Relaxed structures: Cr2CoC

Films of Cr2CoC were cut with (010) or (100) faces. Each has the bulk's composition, and bare surfaces. Indices refer to the conventional cell of the ordered crystal (Pnma). The in-plane lattice was held at the bulk's, and all atoms relaxed.

The (010) surface of Cr2CoC (Pnma), 9.7 Å film, spin-polarized, relaxed in PBEsol (Quantum ESPRESSO):
24
Lattice="4.4242 0 0 0 5.1319 0 0 0 21.8245" pbc="T T F"
Cr 0.737 0.93 6.603
Cr 1.475 3.496 6.603
Co 2.897 0.184 7.667
C 2.054 1.885 7.703
Co 3.739 2.75 7.667
C 0.158 4.451 7.703
Cr 0.646 0.926 8.89
Cr 1.566 3.492 8.89
Cr 2.89 1.628 9.708
Cr 3.746 4.194 9.708
C 4.244 0.668 10.912
Co 0.638 2.412 10.912
C 2.392 3.234 10.912
Co 1.574 4.978 10.912
Cr 2.89 1.628 12.116
Cr 3.746 4.194 12.116
Cr 0.646 0.926 12.934
Cr 1.566 3.492 12.934
C 2.054 1.885 14.122
C 0.158 4.451 14.122
Co 2.897 0.184 14.158
Co 3.739 2.75 14.158
Cr 0.737 0.93 15.221
Cr 1.475 3.496 15.221

The (100) surface of Cr2CoC (Pnma), 7.7 Å film, spin-polarized, relaxed in PBEsol (Quantum ESPRESSO):
24
Lattice="6.4491 0 0 0 4.4242 0 0 0 20.382" pbc="T T F"
Co 4.837 0.798 6.708
C 1.612 2.059 7.132
Cr 3.494 2.873 7.24
Cr 6.18 2.873 7.24
Cr 0.433 0.72 7.996
Cr 2.792 0.72 7.996
C 4.837 4.127 8.207
Co 1.612 2.854 8.841
Co 4.837 1.53 9.017
C 1.612 0.182 9.615
Cr 3.629 3.71 9.805
Cr 6.045 3.71 9.805
Cr 0.404 1.498 10.577
Cr 2.821 1.498 10.577
C 4.837 2.394 10.767
Co 1.612 3.742 11.365
Co 4.837 0.642 11.541
C 1.612 1.915 12.175
Cr 3.657 2.932 12.386
Cr 6.016 2.932 12.386
Cr 0.269 0.66 13.142
Cr 2.955 0.66 13.142
C 4.837 4.271 13.25
Co 1.612 3.01 13.674
